Relaxed structures: Sc4RuCo

Hydrostatic pressure was applied to Sc4RuCo. The atoms and the lattice relaxed at each pressure.

Sc4RuCo (I422), at 2 GPa, relaxed in r2SCAN:
{"group": "I422", "cell": {"a": 6.27, "c": 5.733}, "sites": [["Co", "2a", 0, 0, 0], ["Ru", "2b", 0, 0, 0.5], ["Sc", "8j", 0.1784, 0.3216, 0.75]]}

Sc4RuCo (I422), at 2 GPa, relaxed in PBEsol:
{"group": "I422", "cell": {"a": 6.214, "c": 5.659}, "sites": [["Co", "2a", 0, 0, 0], ["Ru", "2b", 0, 0, 0.5], ["Sc", "8j", 0.1774, 0.3226, 0.75]]}

Sc4RuCo (I422), at 2 GPa, relaxed in HSE06:
{"group": "I422", "cell": {"a": 6.259, "c": 5.77}, "sites": [["Co", "2a", 0, 0, 0], ["Ru", "2b", 0, 0, 0.5], ["Sc", "8j", 0.1808, 0.3192, 0.75]]}

Sc4RuCo (I422), at 4 GPa, relaxed in r2SCAN:
{"group": "I422", "cell": {"a": 6.233, "c": 5.695}, "sites": [["Co", "2a", 0, 0, 0], ["Ru", "2b", 0, 0, 0.5], ["Sc", "8j", 0.1776, 0.3224, 0.75]]}

Sc4RuCo (I422), at 4 GPa, relaxed in PBEsol:
{"group": "I422", "cell": {"a": 6.178, "c": 5.623}, "sites": [["Co", "2a", 0, 0, 0], ["Ru", "2b", 0, 0, 0.5], ["Sc", "8j", 0.1766, 0.3234, 0.75]]}

Sc4RuCo (I422), at 4 GPa, relaxed in HSE06:
{"group": "I422", "cell": {"a": 6.222, "c": 5.732}, "sites": [["Co", "2a", 0, 0, 0], ["Ru", "2b", 0, 0, 0.5], ["Sc", "8j", 0.18, 0.32, 0.75]]}

Sc4RuCo (I422), at 6 GPa, relaxed in r2SCAN:
{"group": "I422", "cell": {"a": 6.197, "c": 5.66}, "sites": [["Co", "2a", 0, 0, 0], ["Ru", "2b", 0, 0, 0.5], ["Sc", "8j", 0.1769, 0.3231, 0.75]]}

Sc4RuCo (I422), at 6 GPa, relaxed in PBEsol:
{"group": "I422", "cell": {"a": 6.144, "c": 5.588}, "sites": [["Co", "2a", 0, 0, 0], ["Ru", "2b", 0, 0, 0.5], ["Sc", "8j", 0.1758, 0.3242, 0.75]]}

Sc4RuCo (I422), at 6 GPa, relaxed in HSE06:
{"group": "I422", "cell": {"a": 6.186, "c": 5.698}, "sites": [["Co", "2a", 0, 0, 0], ["Ru", "2b", 0, 0, 0.5], ["Sc", "8j", 0.1792, 0.3208, 0.75]]}

Sc4RuCo (I422), at 8 GPa, relaxed in r2SCAN:
{"group": "I422", "cell": {"a": 6.164, "c": 5.627}, "sites": [["Co", "2a", 0, 0, 0], ["Ru", "2b", 0, 0, 0.5], ["Sc", "8j", 0.1762, 0.3238, 0.75]]}

Sc4RuCo (I422), at 8 GPa, relaxed in PBEsol:
{"group": "I422", "cell": {"a": 6.112, "c": 5.557}, "sites": [["Co", "2a", 0, 0, 0], ["Ru", "2b", 0, 0, 0.5], ["Sc", "8j", 0.1752, 0.3248, 0.75]]}

Sc4RuCo (I422), at 8 GPa, relaxed in HSE06:
{"group": "I422", "cell": {"a": 6.154, "c": 5.665}, "sites": [["Co", "2a", 0, 0, 0], ["Ru", "2b", 0, 0, 0.5], ["Sc", "8j", 0.1785, 0.3215, 0.75]]}
